Relaxed crystal structures

KAg2NbSe4 (Ama2), relaxed in HSEsol:
{"group": "Ama2", "cell": {"a": 8.055, "b": 19.348, "c": 6.031}, "sites": [["K", "4b", 0.25, 0.1864, 0], ["Ag", "4a", 0, 0, 0.2478], ["Ag", "4b", 0.25, 0.3814, 0.209], ["Nb", "4b", 0.25, 0.3845, 0.7082], ["Se", "4b", 0.25, 0.2809, 0.4941], ["Se", "4b", 0.25, 0.4879, 0.4737], ["Se", "8c", 0.0011, 0.3794, 0.9338]]}

Cs2AgNbSe4 (Fddd), relaxed in HSEsol:
{"group": "Fddd", "origin": 2, "cell": {"a": 6.018, "b": 14.522, "c": 25.028}, "sites": [["Nb", "8a", 0.125, 0.125, 0.125], ["Ag", "8b", 0.125, 0.125, 0.625], ["Cs", "16g", 0.125, 0.125, 0.4471], ["Se", "32h", 0.3466, 0.2234, 0.0693]]}

K2CuNbSe4 (Fddd), relaxed in HSEsol:
{"group": "Fddd", "origin": 2, "cell": {"a": 5.7, "b": 13.472, "c": 23.797}, "sites": [["Cu", "8a", 0.125, 0.125, 0.125], ["Nb", "8b", 0.125, 0.125, 0.625], ["K", "16g", 0.125, 0.125, 0.4454], ["Se", "32h", 0.3812, 0.2279, 0.0677]]}

Cs2LiNbSe4 (C2), relaxed in HSEsol:
{"group": "C2", "cell": {"a": 7.729, "b": 12.568, "c": 6.13, "beta": 112.59}, "sites": [["Li", "2a", 0, 0, 0], ["Nb", "2b", 0, -0.0091, 0.5], ["Cs", "2a", 0, 0.6381, 0], ["Cs", "2b", 0, 0.3489, 0.5], ["Se", "4c", 0.1894, 0.8864, 0.8293], ["Se", "4c", 0.1958, 0.0999, 0.3732]]}

RbK2NbSe4 (I-42m), relaxed in HSEsol:
{"group": "I-42m", "cell": {"a": 7.965, "c": 8.251}, "sites": [["Nb", "2a", 0, 0, 0], ["Rb", "2b", 0, 0, 0.5], ["K", "4c", 0, 0.5, 0], ["Se", "8i", 0.1741, 0.1741, 0.1664]]}

Cs2TlNbSe4 (P212121), relaxed in HSEsol:
{"group": "P2_12_12_1", "cell": {"a": 9.945, "b": 11.564, "c": 10.095}, "sites": [["Tl", "4a", 0.9171, 0.0789, 0.4587], ["Cs", "4a", 0.9621, 0.468, 0.4581], ["Cs", "4a", 0.1385, 0.2575, 0.8541], ["Nb", "4a", 0.2141, 0.2485, 0.2772], ["Se", "4a", 0.9935, 0.2528, 0.1876], ["Se", "4a", 0.1965, 0.2315, 0.5133], ["Se", "4a", 0.3328, 0.0883, 0.1926], ["Se", "4a", 0.3272, 0.4269, 0.2334]]}

Cs2KNbSe4 (P212121), relaxed in HSEsol:
{"group": "P2_12_12_1", "cell": {"a": 10.104, "b": 11.314, "c": 10.162}, "sites": [["K", "4a", 0.9394, 0.0543, 0.4549], ["Cs", "4a", 0.9568, 0.4639, 0.4621], ["Cs", "4a", 0.1449, 0.242, 0.8387], ["Nb", "4a", 0.2184, 0.257, 0.2676], ["Se", "4a", 1.0009, 0.2592, 0.176], ["Se", "4a", 0.1995, 0.2377, 0.5002], ["Se", "4a", 0.338, 0.0932, 0.1834], ["Se", "4a", 0.3252, 0.4401, 0.2211]]}

Cs2RbNbSe4 (P212121), relaxed in HSEsol:
{"group": "P2_12_12_1", "cell": {"a": 10.161, "b": 11.48, "c": 10.214}, "sites": [["Rb", "4a", 0.9459, 0.0477, 0.4561], ["Cs", "4a", 0.9534, 0.4617, 0.4602], ["Cs", "4a", 0.1444, 0.2459, 0.8373], ["Nb", "4a", 0.2203, 0.2545, 0.2673], ["Se", "4a", 0.0036, 0.2554, 0.1764], ["Se", "4a", 0.2025, 0.2442, 0.4992], ["Se", "4a", 0.3372, 0.0885, 0.1914], ["Se", "4a", 0.3299, 0.431, 0.2121]]}

Cs2RbNbSe4 (Pnma), relaxed in HSEsol:
{"group": "Pnma", "cell": {"a": 9.913, "b": 12.187, "c": 9.991}, "sites": [["Cs", "8d", 0.9495, 0.0414, 0.2054], ["Rb", "4c", 0.1361, 0.25, 0.5902], ["Nb", "4c", 0.2203, 0.25, 0.0176], ["Se", "4c", -0.0003, 0.25, 0.9214], ["Se", "4c", 0.2017, 0.25, 0.2551], ["Se", "8d", 0.3376, 0.0888, 0.9511]]}

Cs2RbNbSe4 (Cmc21), relaxed in HSEsol:
{"group": "Cmc2_1", "cell": {"a": 11.888, "b": 12.568, "c": 8.194}, "sites": [["Cs", "8b", 0.286, 0.0383, 0.024], ["Rb", "4a", 0, 0.1848, 0.5259], ["Nb", "4a", 0, 0.2537, 0.0217], ["Se", "4a", 0, 0.3858, 0.2321], ["Se", "4a", 0, 0.0806, 0.142], ["Se", "8b", 0.1635, 0.2741, 0.8564]]}

Cs2RbNbSe4 (P21/c), relaxed in HSEsol:
{"group": "P2_1/n", "cell": {"a": 10.213, "b": 10.159, "c": 11.484, "beta": 90.59}, "sites": [["Rb", "4e", 0.2109, 0.9471, 0.0469], ["Cs", "4e", 0.2032, 0.9517, 0.4605], ["Cs", "4e", 0.5877, 0.1438, 0.253], ["Nb", "4e", 0.0174, 0.2204, 0.2435], ["Se", "4e", 0.9263, 0.0037, 0.2415], ["Se", "4e", 0.2497, 0.2023, 0.2463], ["Se", "4e", 0.9525, 0.3331, 0.0713], ["Se", "4e", 0.9511, 0.3352, 0.4138]]}
